Relaxed crystal structures

Mg3Si2O5(OH)4 (P63cm), relaxed in r2SCAN+rVV10:
{"group": "P6_3cm", "cell": {"a": 5.302, "c": 14.435}, "sites": [["Mg", "6c", 0.3316, 0, 0], ["H", "2a", 0, 0, 0.1445], ["H", "6c", 0.3471, 0, 0.3665], ["Si", "4b", "1/3", "2/3", 0.1918], ["O", "2a", 0, 0, 0.0781], ["O", "4b", "1/3", "2/3", 0.0814], ["O", "6c", 0.3344, 0, 0.4329], ["O", "6c", 0.489, 0, 0.2336]]}

LiSi(HF2)F4 (C2/c), relaxed in r2SCAN+rVV10:
{"group": "C2/c", "cell": {"a": 7.084, "b": 7.597, "c": 9.404, "beta": 124.61}, "sites": [["Li", "4e", 0, 0.7056, 0.25], ["H", "4e", 0, 0.1543, 0.25], ["Si", "4a", 0, 0, 0], ["F", "8f", 0.9646, 0.163, 0.1162], ["F", "8f", 0.1155, 0.8639, 0.1676], ["F", "8f", 0.7404, 0.9217, 0.9265]]}

CaSiHF7 (Cm), relaxed in r2SCAN+rVV10:
{"group": "Cm", "cell": {"a": 8.623, "b": 5.881, "c": 5.264, "beta": 115.53}, "sites": [["Ca", "2a", 0, 0, 0], ["Si", "2a", 0.4953, 0, 0.5159], ["H", "2a", 0.2344, 0, 0.6581], ["F", "2a", 0.2246, 0, 0.8303], ["F", "2a", 0.2715, 0, 0.3694], ["F", "2a", 0.7116, 0, 0.6758], ["F", "4b", 0.4881, 0.1986, 0.7406], ["F", "4b", 0.4913, 0.2065, 0.292]]}

Si(OH)2F2 (P21/c), relaxed in r2SCAN+rVV10:
{"group": "P2_1/c", "cell": {"a": 5.092, "b": 4.521, "c": 5.033, "beta": 113.73}, "sites": [["Si", "2a", 0, 0, 0], ["O", "4e", 0.1263, 0.2871, 0.2746], ["F", "4e", 0.3189, 0.8419, 0.1478], ["H", "4e", 0.3224, 0.3406, 0.3069]]}

Si(OH)F3 (C2221), relaxed in r2SCAN+rVV10:
{"group": "C222_1", "cell": {"a": 5.048, "b": 9.171, "c": 4.451}, "sites": [["H", "4b", 0, 0.1782, 0.25], ["Si", "4a", 0.7602, 0, 0], ["O", "4b", 0, 0.0716, 0.25], ["F", "4b", 0, 0.563, 0.25], ["F", "8c", 0.246, 0.3442, 0.1681]]}

Si(PO4)(OH) (C2/c), relaxed in r2SCAN+rVV10:
{"group": "C2/c", "cell": {"a": 6.362, "b": 7.55, "c": 6.726, "beta": 116.55}, "sites": [["Si", "4b", 0, 0.5, 0], ["P", "4e", 0, 0.172, 0.25], ["O", "8f", 0.1999, 0.0549, 0.4059], ["O", "8f", 0.0885, 0.2913, 0.1177], ["O", "4e", 0, 0.5847, 0.25], ["H", "4e", 0, 0.713, 0.25]]}

Si(NH2)F3 (C2221), relaxed in r2SCAN+rVV10:
{"group": "C222_1", "cell": {"a": 5.219, "b": 9.643, "c": 4.443}, "sites": [["H", "8c", 0.0983, 0.1491, 0.1133], ["Si", "4a", 0.7598, 0, 0], ["N", "4b", 0, 0.0822, 0.25], ["F", "4b", 0, 0.5645, 0.25], ["F", "8c", 0.2368, 0.355, 0.1885]]}

Si(OH)F3 (C2221), relaxed in r2SCAN:
{"group": "C222_1", "cell": {"a": 5.056, "b": 9.302, "c": 4.5}, "sites": [["H", "4b", 0, 0.1743, 0.25], ["Si", "4a", 0.7601, 0, 0], ["O", "4b", 0, 0.0694, 0.25], ["F", "4b", 0, 0.5604, 0.25], ["F", "8c", 0.246, 0.3454, 0.1614]]}

Si(OH)F3 (Pc), relaxed in r2SCAN+rVV10:
{"group": "Pc", "cell": {"a": 4.655, "b": 5.361, "c": 4.678, "beta": 108.65}, "sites": [["Si", "2a", 0.005, -0.1517, 0.003], ["O", "2a", 0.1989, 0.0997, 0.2462], ["F", "2a", 0.7398, 0.6674, 0.8001], ["F", "2a", 0.2246, 0.6402, 0.2042], ["F", "2a", 0.7903, 0.1049, 0.7497], ["H", "2a", 0.3439, 0.2186, 0.2118]]}

Si(OH)F3 (Pc), relaxed in r2SCAN+rVV10:
{"group": "Pc", "cell": {"a": 5.126, "b": 4.477, "c": 5.042, "beta": 116.48}, "sites": [["Si", "2a", 0.005, 0.7562, 0.003], ["O", "2a", 0.1319, 0.0309, 0.2871], ["F", "2a", 0.8735, 0.4695, 0.7091], ["F", "2a", 0.3117, 0.5822, 0.1515], ["F", "2a", 0.6826, 0.9011, 0.8382], ["H", "2a", 0.3343, 0.0833, 0.3373]]}

Si(OH)F3 (P-1), relaxed in r2SCAN+rVV10:
{"group": "P-1", "cell": {"a": 5.081, "b": 4.473, "c": 5.033, "alpha": 90.49, "beta": 114.2, "gamma": 89.37}, "sites": [["Si", "1a", 0, 0, 0], ["Si", "1g", 0, 0.5, 0.5], ["O", "2i", 0.1337, 0.2573, 0.3007], ["F", "2i", 0.1268, 0.2429, 0.7964], ["F", "2i", 0.31, 0.8358, 0.1287], ["F", "2i", 0.3112, 0.6635, 0.6368], ["H", "2i", 0.3428, 0.2745, 0.3681]]}

Si2(OH)3F5 (P1), relaxed in r2SCAN+rVV10:
{"group": "P1", "cell": {"a": 5.105, "b": 4.472, "c": 5.053, "alpha": 90.25, "beta": 115.01, "gamma": 89.25}, "sites": [["Si", "1a", 0, 0, 0], ["Si", "1a", -0.0018, 0.494, 0.5096], ["O", "1a", 0.1265, 0.2679, 0.295], ["O", "1a", 0.8609, 0.7316, 0.707], ["O", "1a", 0.1344, 0.2286, 0.7985], ["F", "1a", 0.8707, 0.7711, 0.2107], ["F", "1a", 0.3099, 0.827, 0.1451], ["F", "1a", 0.6815, 0.1643, 0.8595], ["F", "1a", 0.3084, 0.6671, 0.6434], ["F", "1a", 0.681, 0.3397, 0.354], ["H", "1a", 0.3275, 0.3126, 0.3393], ["H", "1a", 0.6516, 0.7172, 0.635], ["H", "1a", 0.3383, 0.1821, 0.8505]]}

Si4(OH)5F11 (P1), relaxed in r2SCAN+rVV10:
{"group": "P1", "cell": {"a": 5.225, "b": 6.731, "c": 6.747, "alpha": 82.8, "beta": 111.08, "gamma": 111.03}, "sites": [["Si", "1a", 0, 0, 0], ["Si", "1a", -0.0056, 0.4956, 0.5027], ["Si", "1a", 0.0004, 0.5039, 0.0134], ["Si", "1a", -0.0064, 0.0042, 0.5078], ["O", "1a", 0.1308, 0.2845, 0.0377], ["O", "1a", 0.8553, 0.7161, 0.9698], ["O", "1a", 0.8538, 0.2148, 0.4736], ["O", "1a", 0.1376, 0.541, 0.2942], ["O", "1a", 0.1385, 0.0289, 0.7876], ["F", "1a", 0.1187, 0.781, 0.535], ["F", "1a", 0.8673, 0.4737, 0.7207], ["F", "1a", 0.8683, 0.9663, 0.2264], ["F", "1a", 0.3078, 0.4978, 0.6709], ["F", "1a", 0.3093, 0.9916, 0.1681], ["F", "1a", 0.6797, 0.5058, 0.3449], ["F", "1a", 0.6842, 0.0097, 0.8458], ["F", "1a", 0.3104, 0.665, 0.9993], ["F", "1a", 0.3066, 0.159, 0.4944], ["F", "1a", 0.684, 0.3379, 0.0111], ["F", "1a", 0.6799, 0.8368, 0.5083], ["H", "1a", 0.3429, 0.3375, 0.0859], ["H", "1a", 0.6446, 0.6668, 0.8984], ["H", "1a", 0.6425, 0.1598, 0.4406], ["H", "1a", 0.3486, 0.6134, 0.3467], ["H", "1a", 0.348, 0.0543, 0.84]]}

Si(OH)2F2 (P21/c), relaxed in r2SCAN:
{"group": "P2_1/c", "cell": {"a": 6.556, "b": 4.703, "c": 10.461, "beta": 135.33}, "sites": [["Si", "4e", 0.0037, 0.0055, 0.1359], ["F", "4e", 0.3242, 0.8484, 0.2816], ["F", "4e", 0.6828, 0.1657, 0.9916], ["O", "4e", 0.1341, 0.2619, 0.308], ["O", "4e", 0.1125, 0.2154, 0.0478], ["H", "4e", 0.3451, 0.2807, 0.3947], ["H", "4e", 0.3061, 0.2955, 0.1288]]}

Si(OH)2F2 (P21/c), relaxed in r2SCAN+rVV10:
{"group": "P2_1/c", "cell": {"a": 6.618, "b": 4.627, "c": 10.444, "beta": 136.54}, "sites": [["Si", "4e", 0.0031, 0.0018, 0.1354], ["F", "4e", 0.3246, 0.8351, 0.2846], ["F", "4e", 0.6807, 0.1709, 0.986], ["O", "4e", 0.1392, 0.2553, 0.3135], ["O", "4e", 0.1184, 0.217, 0.0535], ["H", "4e", 0.3529, 0.2745, 0.4036], ["H", "4e", 0.3162, 0.295, 0.1396]]}

Si(OH)2F2 (Pbca), relaxed in r2SCAN+rVV10:
{"group": "Pbca", "cell": {"a": 9.197, "b": 4.532, "c": 5.017}, "sites": [["Si", "4a", 0, 0, 0], ["O", "8c", 0.0633, 0.2931, 0.2185], ["F", "8c", 0.1618, 0.844, 0.0191], ["H", "8c", 0.1604, 0.3558, 0.1645]]}
